Relaxed structures: Zr2Ti3Ir

In Zr2Ti3Ir, one Zr atom in 8 was replaced by Hf or Ta. All runs used one cell of 24 atoms, in which the atoms and the lattice relaxed.

Zr2Ti3Ir (R-3m), relaxed in SG4 (VASP):
{"group": "R-3m", "cell": {"a": 5.515, "c": 12.157}, "sites": [["Ir", "3a", 0, 0, 0], ["Ti", "9d", 0, 0.5, 0.5], ["Zr", "6c", 0, 0, 0.3751]]}

Zr2Ti3Ir (R-3m), relaxed in r2SCAN+D3(BJ) (our DFT code):
{"group": "R-3m", "cell": {"a": 5.557, "c": 12.111}, "sites": [["Ir", "3a", 0, 0, 0], ["Ti", "9d", 0, 0.5, 0.5], ["Zr", "6c", 0, 0, 0.3754]]}

Hf substituting for Zr in Zr2Ti3Ir (R-3m), 1 in 8, relaxed in r2SCAN (our DFT code):
{"group": "R3m", "cell": {"a": 11.165, "c": 12.189}, "sites": [["Hf", "3a", 0, 0, 0.6243], ["Ir", "3a", 0, 0, 0.0003], ["Ir", "9b", 0.1671, 0.3342, 0.3333], ["Ti", "9b", 0.0836, 0.1672, 0.1668], ["Ti", "9b", 0.1665, 0.0833, 0.8334], ["Ti", "18c", 0.0002, 0.2486, 0.5001], ["Zr", "3a", 0, 0, 0.3748], ["Zr", "9b", 0.0013, 0.5006, 0.3755], ["Zr", "9b", 0.1667, 0.3333, 0.9576]]}

Hf substituting for Zr in Zr2Ti3Ir (R-3m), 1 in 8, relaxed in PBEsol (our DFT code):
{"group": "R3m", "cell": {"a": 11.018, "c": 12.132}, "sites": [["Hf", "3a", 0, 0, 0.6247], ["Ir", "3a", 0, 0, 0.0003], ["Ir", "9b", 0.1671, 0.3342, 0.3333], ["Ti", "9b", 0.0835, 0.1671, 0.1668], ["Ti", "9b", 0.1665, 0.0833, 0.8334], ["Ti", "18c", 0.0001, 0.249, 0.5001], ["Zr", "3a", 0, 0, 0.3746], ["Zr", "9b", 0.0001, 0.5, 0.6248], ["Zr", "9b", 0.001, 0.5005, 0.3751]]}

Hf substituting for Zr in Zr2Ti3Ir (R-3m), 1 in 8, relaxed in SG4 (VASP):
{"group": "R3m", "cell": {"a": 11.013, "c": 12.165}, "sites": [["Hf", "3a", 0, 0, 0.6247], ["Ir", "3a", 0, 0, 0.0003], ["Ir", "9b", 0.1671, 0.3343, 0.3333], ["Ti", "9b", 0.0835, 0.1671, 0.1668], ["Ti", "9b", 0.1665, 0.0833, 0.8334], ["Ti", "18c", 0.0002, 0.249, 0.5001], ["Zr", "3a", 0, 0, 0.3746], ["Zr", "9b", 0.0001, 0.5, 0.6248], ["Zr", "9b", 0.001, 0.5005, 0.375]]}

Hf substituting for Zr in Zr2Ti3Ir (R-3m), 1 in 8, relaxed in r2SCAN+D3(BJ) (our DFT code):
{"group": "R3m", "cell": {"a": 11.096, "c": 12.122}, "sites": [["Hf", "3a", 0, 0, 0.6244], ["Ir", "3a", 0, 0, 0.0003], ["Ir", "9b", 0.1671, 0.3343, 0.3333], ["Ti", "9b", 0.0836, 0.1672, 0.1668], ["Ti", "9b", 0.1665, 0.0833, 0.8335], ["Ti", "18c", 0.0002, 0.2487, 0.5001], ["Zr", "3a", 0, 0, 0.3746], ["Zr", "9b", 0, 0.5, 0.6244], ["Zr", "9b", 0.0013, 0.5006, 0.3754]]}

Hf substituting for Zr in Zr2Ti3Ir (R-3m), 1 in 8, relaxed in HSE06 (our DFT code):
{"group": "R3m", "cell": {"a": 11.163, "c": 12.136}, "sites": [["Hf", "3a", 0, 0, 0.6243], ["Ir", "3a", 0, 0, 0.0004], ["Ir", "9b", 0.1671, 0.3341, 0.3333], ["Ti", "9b", 0.0837, 0.1673, 0.1666], ["Ti", "9b", 0.1667, 0.0833, 0.8338], ["Ti", "18c", 0.0002, 0.2482, 0.5001], ["Zr", "3a", 0, 0, 0.3744], ["Zr", "9b", 0.0013, 0.5007, 0.3758], ["Zr", "9b", 0.1668, 0.3336, 0.9572]]}

Ta substituting for Zr in Zr2Ti3Ir (R-3m), 1 in 8, relaxed in r2SCAN (our DFT code):
{"group": "R3m", "cell": {"a": 11.112, "c": 12.192}, "sites": [["Ir", "3a", 0, 0, 0.9996], ["Ir", "9b", 0.1667, 0.3334, 0.3338], ["Ta", "3a", 0, 0, 0.6243], ["Ti", "9b", 0.0837, 0.1674, 0.1666], ["Ti", "9b", 0.1653, 0.0826, 0.8304], ["Ti", "18c", 0.0004, 0.2463, 0.5014], ["Zr", "3a", 0, 0, 0.3773], ["Zr", "9b", 0.0031, 0.5016, 0.375], ["Zr", "9b", 0.1667, 0.3334, 0.9577]]}

Ta substituting for Zr in Zr2Ti3Ir (R-3m), 1 in 8, relaxed in PBEsol (our DFT code):
{"group": "R3m", "cell": {"a": 10.967, "c": 12.137}, "sites": [["Ir", "3a", 0, 0, 0.9998], ["Ir", "9b", 0.1669, 0.3339, 0.3336], ["Ta", "3a", 0, 0, 0.6248], ["Ti", "9b", 0.0837, 0.1674, 0.1667], ["Ti", "9b", 0.1653, 0.0826, 0.8308], ["Ti", "18c", 0.0005, 0.247, 0.5011], ["Zr", "3a", 0, 0, 0.3771], ["Zr", "9b", 0.003, 0.5015, 0.3747], ["Zr", "9b", 0.1667, 0.3334, 0.958]]}

Ta substituting for Zr in Zr2Ti3Ir (R-3m), 1 in 8, relaxed in SG4 (VASP):
{"group": "R3m", "cell": {"a": 10.963, "c": 12.169}, "sites": [["Ir", "3a", 0, 0, 0.9997], ["Ir", "9b", 0.1669, 0.3338, 0.3337], ["Ta", "3a", 0, 0, 0.6248], ["Ti", "9b", 0.0837, 0.1674, 0.1667], ["Ti", "9b", 0.1653, 0.0827, 0.8308], ["Ti", "18c", 0.0005, 0.247, 0.5011], ["Zr", "3a", 0, 0, 0.3771], ["Zr", "9b", 0.003, 0.5015, 0.3746], ["Zr", "9b", 0.1667, 0.3334, 0.9581]]}

Ta substituting for Zr in Zr2Ti3Ir (R-3m), 1 in 8, relaxed in r2SCAN+D3(BJ) (our DFT code):
{"group": "R3m", "cell": {"a": 11.039, "c": 12.131}, "sites": [["Ir", "3a", 0, 0, 0.9997], ["Ir", "9b", 0.1668, 0.3335, 0.3337], ["Ta", "3a", 0, 0, 0.6245], ["Ti", "9b", 0.0837, 0.1675, 0.1666], ["Ti", "9b", 0.1654, 0.0827, 0.8307], ["Ti", "18c", 0.0004, 0.2465, 0.5013], ["Zr", "3a", 0, 0, 0.377], ["Zr", "9b", 0.0031, 0.5016, 0.375], ["Zr", "9b", 0.1667, 0.3334, 0.9577]]}

Ta substituting for Zr in Zr2Ti3Ir (R-3m), 1 in 8, relaxed in HSE06 (our DFT code):
{"group": "R3m", "cell": {"a": 11.109, "c": 12.137}, "sites": [["Ir", "3a", 0, 0, 0.9997], ["Ir", "9b", 0, 0.5, 0.0004], ["Ta", "3a", 0, 0, 0.6241], ["Ti", "9b", 0.0837, 0.1674, 0.1667], ["Ti", "9b", 0.1654, 0.0827, 0.8303], ["Ti", "18c", 0.0004, 0.2454, 0.5015], ["Zr", "3a", 0, 0, 0.377], ["Zr", "9b", 0.0032, 0.5016, 0.3755], ["Zr", "9b", 0.1667, 0.3335, 0.9573]]}
